Relaxed crystal structures

BiInS3 (Pnma), relaxed in r2SCAN+rVV10:
{"group": "Pnma", "cell": {"a": 11.899, "b": 3.782, "c": 11.011}, "sites": [["In", "4c", 0.3781, 0.25, 0.5416], ["Bi", "4c", 0.0135, 0.25, 0.3295], ["S", "4c", 0.0821, 0.25, 0.8793], ["S", "4c", 0.3781, 0.25, 0.9439], ["S", "4c", 0.1958, 0.25, 0.1757]]}

BiInS3 (Pnma), relaxed in rev-vdW-DF2:
{"group": "Pnma", "cell": {"a": 9.397, "b": 3.933, "c": 13.086}, "sites": [["In", "4c", 0.1574, 0.25, 0.0433], ["Bi", "4c", 0.0154, 0.25, 0.6541], ["S", "4c", -0.0042, 0.25, 0.8841], ["S", "4c", 0.1604, 0.25, 0.4752], ["S", "4c", 0.3058, 0.25, 0.2104]]}

InSbS3 (Pnma), relaxed in rev-vdW-DF2:
{"group": "Pnma", "cell": {"a": 9.369, "b": 3.863, "c": 13.164}, "sites": [["In", "4c", 0.1541, 0.25, 0.0439], ["Sb", "4c", 0.023, 0.25, 0.6501], ["S", "4c", -0.0008, 0.25, 0.8822], ["S", "4c", 0.1577, 0.25, 0.4802], ["S", "4c", 0.3109, 0.25, 0.2091]]}

BiInTe3 (R3m), relaxed in r2SCAN+rVV10:
{"group": "R3m", "cell": {"a": 4.317, "c": 30.83}, "sites": [["In", "3a", 0, 0, 0.604], ["Bi", "3a", 0, 0, 0.4006], ["Te", "3a", 0, 0, -0.001], ["Te", "3a", 0, 0, 0.7903], ["Te", "3a", 0, 0, 0.2228]]}

TlBiS3 (Pnma), relaxed in r2SCAN+rVV10:
{"group": "Pnma", "cell": {"a": 9.551, "b": 4.066, "c": 13.082}, "sites": [["Tl", "4c", 0.1433, 0.25, 0.0524], ["Bi", "4c", 0.0145, 0.25, 0.6392], ["S", "4c", 0.0154, 0.25, 0.8812], ["S", "4c", 0.1525, 0.25, 0.4678], ["S", "4c", 0.3096, 0.25, 0.2022]]}

InBiPo3 (R3m), relaxed in r2SCAN+rVV10:
{"group": "R3m", "cell": {"a": 4.436, "c": 30.874}, "sites": [["In", "3a", 0, 0, 0.6046], ["Bi", "3a", 0, 0, 0.4032], ["Po", "3a", 0, 0, 0], ["Po", "3a", 0, 0, 0.7949], ["Po", "3a", 0, 0, 0.2205]]}
